Relaxed structures from a DFT study of these cases:
- the reaction O-H* + MoCl5 → O-MoCl4* + HCl on methylated amorphous SiO2 (a model of SiOCH), with 2.8 Si-CH3 and 1.4 OH per nm²
- MoCl5 adsorbed on methylated amorphous SiO2 (a model of SiOCH), with 2.8 Si-CH3 and 1.4 OH per nm²

They can include metastable forms and reference structures, such as a clean host or a free molecule. Learned potentials proposed many of the starting structures, and made any amorphous part.

A slab (C4Cl4H19MoO56Si29, net moment 1 μB), relaxed in r2SCAN+rVV10 with the first 34 atoms held:
113
Lattice="12.0481 0 0 -0.1842 12.0409 0 0 0 30" pbc="T T F"
H 6.495 8.504 6
H 1.397 2.37 6.221
H 5.891 4.253 6.189
H 11.44 11.547 6.236
O 0.269 11.59 6.618
O 0.771 2.226 6.933
O 8.161 3.645 7.092
H 10.634 4.226 7.212
Si 6.606 3.958 7.436
Si 6.571 8.685 7.449
Si 0.771 0.764 7.654
O 7.192 10.182 7.744
H 2.94 4.14 7.884
Si 9.444 3.98 8.027
O 5.941 2.668 8.148
O 7.549 7.546 8.092
O 5.076 8.57 8.086
O 2.237 0.405 8.21
O 6.488 5.182 8.481
O 9.145 0.083 8.704
O 11.695 0.874 8.784
O 9.067 5.368 8.81
O 3.884 10.753 8.875
O 9.703 2.679 8.951
Si 7.654 6.183 8.968
Si 7.948 10.878 9
Si 3.326 0.06 9.346
Si 10.2 1.178 9.301
Si 4.285 9.267 9.312
O 8.806 9.659 9.647
O 2.968 8.441 9.835
O 6.863 11.426 10.101
O 5.329 9.28 10.562
O 2.308 11.819 10.685
Si 3.016 4.299 9.33
O 3.006 5.893 9.472
O 4.471 1.165 9.661
Si 5.364 2.515 9.669
O 4.386 3.749 9.989
O 1.806 3.589 10.147
O 7.311 6.462 10.518
Si 2.85 7.025 10.584
O 6.532 2.622 10.811
O 10.329 1.094 10.903
Si 9.206 9.479 11.21
O 1.409 6.794 11.297
O 11.73 3.277 11.536
O 10.689 10.023 11.475
O 4.139 7.033 11.582
Si 1.305 3.316 11.665
O 9.021 7.969 11.72
Si 7.096 11.467 11.715
Si 10.464 2.358 11.902
O 9.033 3.165 11.856
Si 4.969 8.404 11.922
Si 7.574 2.413 12.036
Si 7.676 7.091 11.955
Si 2.014 0.29 12.138
O 7.941 0.848 12.064
O 8.192 10.361 12.095
O 1.957 1.924 12.213
O 0.324 11.82 12.349
O 6.412 7.969 12.515
O 1.699 4.572 12.638
O 5.873 11.261 12.747
Si 1.165 6.117 12.76
Si 11.449 10.585 12.781
O 3.977 9.248 12.871
O 8.005 5.967 13.041
O 0.262 9.334 13.308
O 2.752 11.612 13.254
O 10.751 1.826 13.393
O 11.708 6.11 13.368
O 7.079 2.76 13.541
H 9.2 3.9 13.725
O 1.94 7.165 13.746
O 10.403 11.232 13.878
Si 3.357 10.279 13.967
Si 10.271 0.691 14.417
Si 1.142 8.464 14.366
Si 5.968 11.242 14.416
O 9.168 4.271 14.616
Si 8.505 5.77 14.583
H 8.283 10.365 14.713
O 8.769 1.009 14.845
H 7.051 9.114 14.757
O 6.221 0.729 14.921
Si 7.36 1.873 14.92
O 2.265 9.495 14.882
Si 11.311 6.459 14.952
O 9.721 6.796 14.963
O 4.54 10.703 14.953
C 7.281 10.135 15.064
H 6.239 5.452 15.45
O 0.075 7.828 15.399
C 7.107 6.044 15.739
H 6.819 7.097 15.712
O 11.225 0.906 15.753
H 11.42 4.141 15.757
H 0.877 5.022 16.082
C 11.835 5.098 16.072
H 7.273 10.176 16.156
Cl 2.083 0.724 16.5
C 7.24 2.763 16.512
H 6.317 3.339 16.581
H 8.088 3.414 16.705
H 7.369 5.802 16.77
H 11.512 5.295 17.097
Mo 11.976 0.447 17.319
H 7.209 1.996 17.29
Cl 0.242 10.345 17.765
Cl 9.895 0.109 18.304
Cl 0.344 2.055 18.838
